Relaxed structures: P4/mbm Ta3B2(100) on Imma SiB3(010)

5 cells of Ta3B2(100) on 2 of SiB3(010), with [010] along [001]; the film is strained by +1.8% and +0.5% in the plane and −0.4% along its normal. The learned potential PET-MAD placed the film on the substrate, for up to three pairs of terminations. DFT then relaxed up to 6 Å on each side of the interface, with the rest of the substrate held and the rest of the film rigid, and the same atoms of each slab alone.

The interface (232 B, 64 Si and 60 Ta atoms), relaxed in r2SCAN+rVV10:
356
Lattice="6.1996 0 0 0 16.7049 0 0 0 50.4" pbc="T T F"
Si 6.019 2.188 6.783
Si 6.019 10.54 6.783
Si 3.727 2.213 7.188
Si 3.727 10.565 7.188
Si 3.08 4.143 8.137
Si 3.08 12.496 8.137
Si 6.197 0.407 8.179
Si 6.197 8.759 8.179
B 3.143 0.926 8.672
B 6.157 3.218 8.667
B 3.143 9.278 8.672
B 6.157 11.571 8.667
B 6.153 4.951 8.836
B 3.129 7.538 8.803
B 6.153 13.303 8.836
B 3.129 15.89 8.803
B 1.695 0.028 9.142
B 1.396 4.169 9.147
B 1.695 8.381 9.142
B 1.396 12.522 9.147
B 4.74 4.168 9.25
B 4.545 8.35 9.248
B 4.74 12.52 9.25
B 4.545 16.702 9.248
B 2.117 6.888 10.049
B 2.117 15.241 10.049
B 2.136 1.465 10.091
B 0.97 2.712 10.089
B 0.944 5.649 10.06
B 5.238 5.648 10.124
B 4.059 6.876 10.116
B 2.136 9.818 10.091
B 0.97 11.064 10.089
B 0.944 14.002 10.06
B 5.238 14 10.124
B 4.059 15.229 10.116
B 4.071 1.456 10.153
B 5.23 2.706 10.168
B 4.071 9.809 10.153
B 5.23 11.059 10.168
B 1.428 4.192 10.966
B 1.664 8.346 10.96
B 4.476 8.328 11.049
B 1.428 12.545 10.966
B 1.664 16.699 10.96
B 4.476 16.681 11.049
B 4.812 4.184 11.055
B 4.812 12.536 11.055
B 3.067 0.897 11.514
B 0.03 3.274 11.514
B 0.025 5.107 11.515
B 3.06 7.417 11.504
B 3.067 9.249 11.514
B 0.03 11.626 11.514
B 0.025 13.459 11.515
B 3.06 15.769 11.504
Si 3.115 4.177 12.046
Si 6.176 8.349 12.042
Si 3.115 12.529 12.046
Si 6.176 16.701 12.042
Si 2.706 1.936 13.228
Si 0.394 2.24 13.228
Si 0.394 6.112 13.228
Si 2.706 6.417 13.228
Si 2.706 10.288 13.228
Si 0.394 10.593 13.228
Si 0.394 14.465 13.228
Si 2.706 14.769 13.228
Si 6.184 0 14.425
Si 3.116 4.176 14.425
Si 6.184 8.352 14.425
Si 3.116 12.529 14.425
B 3.084 0.926 14.95
B 0.016 3.25 14.95
B 0.016 5.103 14.95
B 3.084 7.426 14.95
B 3.084 9.279 14.95
B 0.016 11.602 14.95
B 0.016 13.455 14.95
B 3.084 15.779 14.95
B 4.488 0 15.43
B 4.812 4.176 15.43
B 4.488 8.352 15.43
B 4.812 12.529 15.43
B 1.681 0 15.495
B 1.419 4.176 15.495
B 1.681 8.352 15.495
B 1.419 12.529 15.495
B 4.062 1.463 16.344
B 5.237 2.713 16.344
B 5.237 5.639 16.344
B 4.062 6.89 16.344
B 4.062 9.815 16.344
B 5.237 11.066 16.344
B 5.237 13.992 16.344
B 4.062 15.242 16.344
B 2.137 1.463 16.384
B 0.963 2.713 16.384
B 0.963 5.639 16.384
B 2.137 6.89 16.384
B 2.137 9.815 16.384
B 0.963 11.066 16.384
B 0.963 13.992 16.384
B 2.137 15.242 16.384
B 4.519 0 17.233
B 4.781 4.176 17.233
B 4.519 8.352 17.233
B 4.781 12.529 17.233
B 1.712 0 17.298
B 1.388 4.176 17.298
B 1.712 8.352 17.298
B 1.388 12.529 17.298
B 3.116 0.926 17.778
B 6.184 3.25 17.778
B 6.184 5.103 17.778
B 3.116 7.426 17.778
B 3.116 9.279 17.778
B 6.184 11.602 17.778
B 6.184 13.455 17.778
B 3.116 15.779 17.778
Si 0.016 0 18.304
Si 3.084 4.176 18.304
Si 0.016 8.352 18.304
Si 3.084 12.529 18.304
Si 3.494 1.936 19.5
Si 5.806 2.24 19.5
Si 5.806 6.112 19.5
Si 3.494 6.417 19.5
Si 3.494 10.288 19.5
Si 5.806 10.593 19.5
Si 5.806 14.465 19.5
Si 3.494 14.769 19.5
Si 0.016 0 20.696
Si 3.084 4.176 20.696
Si 0.016 8.352 20.696
Si 3.084 12.529 20.696
B 3.116 0.926 21.221
B 6.184 3.25 21.221
B 6.184 5.103 21.221
B 3.116 7.426 21.221
B 3.116 9.279 21.221
B 6.184 11.602 21.221
B 6.184 13.455 21.221
B 3.116 15.779 21.221
B 1.712 0 21.701
B 1.388 4.176 21.701
B 1.712 8.352 21.701
B 1.388 12.529 21.701
B 4.519 0 21.766
B 4.781 4.176 21.766
B 4.519 8.352 21.766
B 4.781 12.529 21.766
B 2.137 1.463 22.615
B 0.963 2.713 22.615
B 0.963 5.639 22.615
B 2.137 6.89 22.615
B 2.137 9.815 22.615
B 0.963 11.066 22.615
B 0.963 13.992 22.615
B 2.137 15.242 22.615
B 4.062 1.463 22.655
B 5.237 2.713 22.655
B 5.237 5.639 22.655
B 4.062 6.89 22.655
B 4.062 9.815 22.655
B 5.237 11.066 22.655
B 5.237 13.992 22.655
B 4.062 15.242 22.655
B 1.681 0 23.504
B 1.419 4.176 23.504
B 1.681 8.352 23.504
B 1.419 12.529 23.504
B 4.488 0 23.569
B 4.812 4.176 23.569
B 4.488 8.352 23.569
B 4.812 12.529 23.569
B 3.084 0.926 24.049
B 0.016 3.25 24.049
B 0.016 5.103 24.049
B 3.084 7.426 24.049
B 3.084 9.279 24.049
B 0.016 11.602 24.049
B 0.016 13.455 24.049
B 3.084 15.779 24.049
Si 6.184 0 24.575
Si 3.116 4.176 24.575
Si 6.184 8.352 24.575
Si 3.116 12.529 24.575
Si 2.706 1.936 25.771
Si 0.394 2.24 25.771
Si 0.394 6.112 25.771
Si 2.706 6.417 25.771
Si 2.706 10.288 25.771
Si 0.394 10.593 25.771
Si 0.394 14.465 25.771
Si 2.706 14.769 25.771
Si 3.164 12.55 26.916
Si 3.078 4.2 26.999
Si 6.184 8.331 26.991
Si 6.14 16.688 26.999
B 0.077 11.642 27.381
B 6.163 3.253 27.508
B 6.197 5.135 27.529
B 3.071 9.238 27.451
B 0.079 13.476 27.473
B 3.058 15.75 27.53
B 3.005 0.909 27.559
B 3.063 7.385 27.581
B 4.874 12.539 27.859
B 4.446 0.006 28.034
B 4.779 4.214 28.022
B 4.479 8.347 27.99
B 1.478 12.529 27.963
B 1.367 4.179 28.067
B 1.677 8.36 28.092
B 1.618 16.642 28.112
B 4.057 9.872 28.744
B 1.008 11.05 28.748
B 5.277 11.038 28.668
B 2.197 9.869 28.844
B 3.975 1.448 28.946
B 5.187 2.677 28.911
B 1.012 13.91 28.937
B 5.271 13.942 28.861
B 2.147 15.175 28.944
B 4.104 15.214 28.919
B 2.046 1.394 29.024
B 0.866 2.667 28.955
B 0.927 5.665 29.012
B 5.241 5.676 28.969
B 4.06 6.968 29.023
B 2.118 6.962 29.081
B 4.822 12.401 29.591
B 4.513 0.025 29.829
B 4.765 4.129 29.807
B 4.555 8.557 29.766
B 1.447 12.392 29.775
B 1.311 4.14 29.853
B 1.713 8.554 29.909
B 1.665 16.575 29.926
B 0.005 11.438 30.149
B 6.187 13.24 30.234
B 3.169 9.51 30.346
B 3.124 15.684 30.32
B 6.129 3.155 30.389
B 6.17 5.071 30.442
B 3.054 0.798 30.493
B 3.179 7.681 30.491
Si 2.988 3.625 30.662
Si 6.134 9.375 30.788
Si 3.307 12.179 30.78
Si 4.02 5.507 31.289
Si 5.767 0.564 31.352
Si 6.059 14.341 31.825
Si 6.026 7.133 31.925
Si 3.471 14.244 31.884
B 3.263 10.53 31.985
B 3.507 7.19 32.213
B 3.642 0.872 32.301
Ta 1.744 16.163 32.31
Ta 1.178 11.908 32.352
B 3.482 3.966 32.538
Ta 1.754 8.785 32.5
Ta 1.697 2.34 32.574
Ta 1.627 5.462 32.589
B 1.598 14.016 32.633
Ta 4.749 12.229 33.449
Ta 4.942 2.342 33.468
Ta 4.881 8.921 33.457
Ta 4.891 15.761 33.521
Ta 4.871 5.554 33.62
B 0.35 13.877 33.91
B 0.445 0.67 33.963
B 0.446 3.956 33.954
B 0.405 7.242 33.96
B 0.319 10.549 33.961
Ta 2.837 0.671 34.542
Ta 2.816 7.255 34.519
Ta 2.767 10.58 34.458
Ta 2.77 13.987 34.473
Ta 2.816 3.925 34.647
B 5.265 0.664 35.221
B 5.233 7.309 35.236
B 5.187 10.608 35.205
B 5.202 13.965 35.194
B 5.272 3.928 35.276
Ta 0.817 8.945 35.637
Ta 0.789 12.256 35.623
Ta 0.827 15.651 35.63
Ta 0.83 2.282 35.673
Ta 0.829 5.609 35.688
Ta 3.94 2.274 36.55
Ta 3.908 8.961 36.517
Ta 3.89 12.276 36.501
Ta 3.918 15.645 36.522
Ta 3.918 5.619 36.552
B 2.145 10.618 36.936
B 2.146 13.959 36.931
B 2.156 0.602 36.956
B 2.156 3.945 36.992
B 2.151 7.289 36.956
Ta 5.915 0.6 37.621
Ta 5.915 3.941 37.621
Ta 5.915 7.282 37.621
Ta 5.915 10.623 37.621
Ta 5.915 13.964 37.621
B 3.484 0.605 38.289
B 3.484 3.946 38.289
B 3.484 7.286 38.289
B 3.484 10.627 38.289
B 3.484 13.968 38.289
Ta 1.718 2.271 38.698
Ta 1.718 5.612 38.698
Ta 1.718 8.953 38.698
Ta 1.718 12.294 38.698
Ta 1.718 15.635 38.698
Ta 4.817 2.272 39.6
Ta 4.817 5.613 39.6
Ta 4.817 8.954 39.6
Ta 4.817 12.295 39.6
Ta 4.817 15.636 39.6
B 0.379 0.6 39.998
B 0.379 3.941 39.998
B 0.379 7.282 39.998
B 0.379 10.623 39.998
B 0.379 13.964 39.998
Ta 2.833 0.6 40.69
Ta 2.833 3.941 40.69
Ta 2.833 7.282 40.69
Ta 2.833 10.623 40.69
Ta 2.833 13.963 40.69
B 5.213 0.599 41.402
B 5.213 3.94 41.402
B 5.213 7.281 41.402
B 5.213 10.622 41.402
B 5.213 13.963 41.402
Ta 0.766 2.269 41.752
Ta 0.766 5.61 41.752
Ta 0.766 8.951 41.752
Ta 0.766 12.292 41.752
Ta 0.766 15.633 41.752
Ta 3.892 2.271 42.656
Ta 3.892 5.612 42.656
Ta 3.892 8.953 42.656
Ta 3.892 12.293 42.656
Ta 3.892 15.634 42.656
B 2.045 0.599 42.873
B 2.045 3.94 42.873
B 2.045 7.281 42.873
B 2.045 10.622 42.873
B 2.045 13.963 42.873
Ta 6.056 0.6 43.691
Ta 6.056 3.941 43.691
Ta 6.056 7.282 43.691
Ta 6.056 10.623 43.691
Ta 6.056 13.964 43.691

The strained slab of P4/mbm Ta3B2(100) alone (40 B and 60 Ta atoms), relaxed in r2SCAN+rVV10:
100
Lattice="6.1996 0 0 0 16.7049 0 0 0 25.6" pbc="T T F"
B 0.046 14.026 7.106
B 3.428 0.622 7.17
B 3.442 3.998 7.187
B 3.442 7.348 7.187
B 3.428 10.724 7.17
Ta 1.871 2.314 7.412
Ta 1.878 5.673 7.416
Ta 1.872 9.033 7.412
Ta 1.653 12.37 7.452
Ta 1.653 15.682 7.452
Ta 4.872 2.323 8.178
Ta 4.863 5.673 8.188
Ta 4.872 9.024 8.178
Ta 4.947 12.359 8.178
Ta 4.947 15.693 8.178
B 0.443 0.656 8.671
B 0.452 3.998 8.661
B 0.452 7.349 8.661
B 0.443 10.69 8.671
B 0.462 14.026 8.788
Ta 2.868 14.026 9.303
Ta 2.832 0.683 9.371
Ta 2.84 4 9.379
Ta 2.84 7.347 9.379
Ta 2.832 10.664 9.371
B 5.277 0.658 9.943
B 5.271 4.004 9.931
B 5.271 7.343 9.931
B 5.277 10.688 9.943
B 5.26 14.026 9.979
Ta 0.818 2.333 10.43
Ta 0.811 5.673 10.418
Ta 0.818 9.014 10.43
Ta 0.834 12.35 10.437
Ta 0.834 15.701 10.437
Ta 3.968 2.329 11.312
Ta 3.965 5.674 11.311
Ta 3.968 9.019 11.312
Ta 3.955 12.361 11.299
Ta 3.955 15.691 11.299
B 2.177 0.662 11.748
B 2.171 4.002 11.749
B 2.171 7.345 11.749
B 2.177 10.685 11.748
B 2.176 14.026 11.736
Ta 5.943 0.661 12.406
Ta 5.943 4.002 12.406
Ta 5.943 7.343 12.406
Ta 5.943 10.684 12.406
Ta 5.943 14.025 12.406
B 3.512 0.666 13.075
B 3.512 4.007 13.075
B 3.512 7.348 13.075
B 3.512 10.688 13.075
B 3.512 14.03 13.075
Ta 1.745 2.333 13.484
Ta 1.745 5.673 13.484
Ta 1.745 9.014 13.484
Ta 1.745 12.355 13.484
Ta 1.745 15.696 13.484
Ta 4.845 2.333 14.386
Ta 4.845 5.674 14.386
Ta 4.845 9.015 14.386
Ta 4.845 12.356 14.386
Ta 4.845 15.697 14.386
B 0.407 0.661 14.784
B 0.407 4.002 14.784
B 0.407 7.343 14.784
B 0.407 10.684 14.784
B 0.407 14.025 14.784
Ta 2.86 0.661 15.476
Ta 2.86 4.002 15.476
Ta 2.86 7.343 15.476
Ta 2.86 10.684 15.476
Ta 2.86 14.025 15.476
B 5.24 0.66 16.188
B 5.24 4.001 16.188
B 5.24 7.342 16.188
B 5.24 10.683 16.188
B 5.24 14.024 16.188
Ta 0.793 2.33 16.538
Ta 0.793 5.671 16.538
Ta 0.793 9.012 16.538
Ta 0.793 12.353 16.538
Ta 0.793 15.694 16.538
Ta 3.92 2.332 17.442
Ta 3.92 5.673 17.442
Ta 3.92 9.014 17.442
Ta 3.92 12.355 17.442
Ta 3.92 15.695 17.442
B 2.073 0.66 17.659
B 2.073 4.001 17.659
B 2.073 7.342 17.659
B 2.073 10.683 17.659
B 2.073 14.024 17.659
Ta 6.083 0.661 18.477
Ta 6.083 4.002 18.477
Ta 6.083 7.343 18.477
Ta 6.083 10.684 18.477
Ta 6.083 14.025 18.477
